Relaxed structures from a DFT study of Ruddlesden-Popper Sr2TiO4 with 2 La for Sr and 2 Al for Ti in 4 formula units; lowest arrangement found, stress-free

They can include metastable forms, forms that only their symmetry keeps from distorting, and reference structures, such as a clean host or a free molecule. Many lattices were held, and may come from another functional. Learned potentials proposed many of the starting structures, and made any amorphous part.

A crystal, started in the Ruddlesden–Popper n = 1 structure (AlLaSr3TiO8), loosely relaxed in PBEsol with the lattice free:
{"group": "Amm2", "cell": {"a": 5.383, "b": 5.373, "c": 12.48}, "sites": [["Al", "2a", 0, 0, 0.9942], ["La", "2a", 0, 0, 0.3506], ["O", "2a", 0, 0, 0.1599], ["O", "2a", 0, 0, 0.8351], ["O", "2b", 0.5, 0, 0.3325], ["O", "2b", 0.5, 0, 0.6528], ["O", "8f", 0.2439, 0.2492, 0.9925], ["Sr", "2a", 0, 0, 0.64], ["Sr", "2b", 0.5, 0, 0.1371], ["Sr", "2b", 0.5, 0, 0.851], ["Ti", "2b", 0.5, 0, 0.499]]}

A crystal, started in the Ruddlesden–Popper n = 1 structure (AlLaSr3TiO8), loosely relaxed in PBEsol with the lattice free:
{"group": "Pmm2", "cell": {"a": 5.373, "b": 5.374, "c": 12.541}, "sites": [["Al", "1a", 0, 0, 0.5013], ["Al", "1b", 0, 0.5, 0.9934], ["La", "1b", 0, 0.5, 0.3588], ["La", "1d", 0.5, 0.5, 0.1412], ["O", "1a", 0, 0, 0.3418], ["O", "1a", 0, 0, 0.656], ["O", "1b", 0, 0.5, 0.1708], ["O", "1b", 0, 0.5, 0.8423], ["O", "1c", 0.5, 0, 0.1607], ["O", "1c", 0.5, 0, 0.8423], ["O", "1d", 0.5, 0.5, 0.3289], ["O", "1d", 0.5, 0.5, 0.6588], ["O", "4i", 0.2466, 0.2512, 0.4964], ["O", "4i", 0.2487, 0.2567, 0.0044], ["Sr", "1a", 0, 0, 0.1453], ["Sr", "1a", 0, 0, 0.8529], ["Sr", "1b", 0, 0.5, 0.6478], ["Sr", "1c", 0.5, 0, 0.3567], ["Sr", "1c", 0.5, 0, 0.6435], ["Sr", "1d", 0.5, 0.5, 0.8558], ["Ti", "1c", 0.5, 0, 0.9975], ["Ti", "1d", 0.5, 0.5, 0.5076]]}

A crystal, started in the Ruddlesden–Popper n = 1 structure (AlLaSr3TiO8), loosely relaxed in PBEsol with the lattice free:
{"group": "Pmma", "cell": {"a": 5.389, "b": 5.368, "c": 12.52}, "sites": [["Al", "2e", 0.25, 0, 0.249], ["La", "2f", 0.25, 0.5, 0.3908], ["O", "2e", 0.25, 0, 0.094], ["O", "2e", 0.25, 0, 0.4084], ["O", "2f", 0.25, 0.5, 0.579], ["O", "2f", 0.25, 0.5, 0.9087], ["O", "8l", 0.0038, 0.2515, 0.2537], ["Sr", "2e", 0.25, 0, 0.605], ["Sr", "2e", 0.25, 0, 0.8969], ["Sr", "2f", 0.25, 0.5, 0.1059], ["Ti", "2f", 0.25, 0.5, 0.757]]}

A crystal, started in the Ruddlesden–Popper n = 1 structure (AlLaSr3TiO8), loosely relaxed in PBEsol with the lattice free:
{"group": "Pmm2", "cell": {"a": 5.379, "b": 5.38, "c": 12.476}, "sites": [["Al", "1c", 0.5, 0, 0.0003], ["Al", "1d", 0.5, 0.5, 0.5034], ["La", "1a", 0, 0, 0.8594], ["La", "1c", 0.5, 0, 0.357], ["O", "1a", 0, 0, 0.3398], ["O", "1a", 0, 0, 0.6666], ["O", "1b", 0, 0.5, 0.1592], ["O", "1b", 0, 0.5, 0.8393], ["O", "1c", 0.5, 0, 0.1663], ["O", "1c", 0.5, 0, 0.8417], ["O", "1d", 0.5, 0.5, 0.3412], ["O", "1d", 0.5, 0.5, 0.6568], ["O", "4i", 0.2505, 0.2435, 0.9989], ["O", "4i", 0.2542, 0.2489, 0.4979], ["Sr", "1a", 0, 0, 0.145], ["Sr", "1b", 0, 0.5, 0.3573], ["Sr", "1b", 0, 0.5, 0.6435], ["Sr", "1c", 0.5, 0, 0.6465], ["Sr", "1d", 0.5, 0.5, 0.1447], ["Sr", "1d", 0.5, 0.5, 0.8534], ["Ti", "1a", 0, 0, 0.5021], ["Ti", "1b", 0, 0.5, 0.0051]]}

A crystal, started in the Ruddlesden–Popper n = 1 structure (AlLaSr3TiO8), relaxed in PBEsol with the lattice free:
{"group": "Pmma", "cell": {"a": 5.362, "b": 5.372, "c": 12.568}, "sites": [["Al", "2f", 0.25, 0.5, 0.7426], ["La", "2f", 0.25, 0.5, 0.1085], ["O", "2e", 0.25, 0, 0.0895], ["O", "2e", 0.25, 0, 0.4076], ["O", "2f", 0.25, 0.5, 0.5921], ["O", "2f", 0.25, 0.5, 0.9212], ["O", "8l", 0.0018, 0.2564, 0.7541], ["Sr", "2e", 0.25, 0, 0.6063], ["Sr", "2e", 0.25, 0, 0.8937], ["Sr", "2f", 0.25, 0.5, 0.3979], ["Ti", "2e", 0.25, 0, 0.2529]]}

A crystal, started in the Ruddlesden–Popper n = 1 structure (AlLaSr3TiO8), relaxed in r2SCAN+rVV10 with the lattice free:
{"group": "Pmma", "cell": {"a": 5.36, "b": 5.372, "c": 12.65}, "sites": [["Al", "2f", 0.25, 0.5, 0.7408], ["La", "2f", 0.25, 0.5, 0.1083], ["O", "2e", 0.25, 0, 0.0903], ["O", "2e", 0.25, 0, 0.4073], ["O", "2f", 0.25, 0.5, 0.5922], ["O", "2f", 0.25, 0.5, 0.9212], ["O", "8l", 0.0027, 0.2567, 0.7533], ["Sr", "2e", 0.25, 0, 0.6058], ["Sr", "2e", 0.25, 0, 0.8934], ["Sr", "2f", 0.25, 0.5, 0.3981], ["Ti", "2e", 0.25, 0, 0.2534]]}

A crystal, started in the Ruddlesden–Popper n = 1 structure (AlLaSr3TiO8), relaxed in LDA with the lattice free:
{"group": "Pmma", "cell": {"a": 5.315, "b": 5.323, "c": 12.442}, "sites": [["Al", "2f", 0.25, 0.5, 0.7433], ["La", "2f", 0.25, 0.5, 0.1085], ["O", "2e", 0.25, 0, 0.0891], ["O", "2e", 0.25, 0, 0.4083], ["O", "2f", 0.25, 0.5, 0.5921], ["O", "2f", 0.25, 0.5, 0.9196], ["O", "8l", 0.0019, 0.2562, 0.7539], ["Sr", "2e", 0.25, 0, 0.6063], ["Sr", "2e", 0.25, 0, 0.8934], ["Sr", "2f", 0.25, 0.5, 0.3981], ["Ti", "2e", 0.25, 0, 0.2533]]}
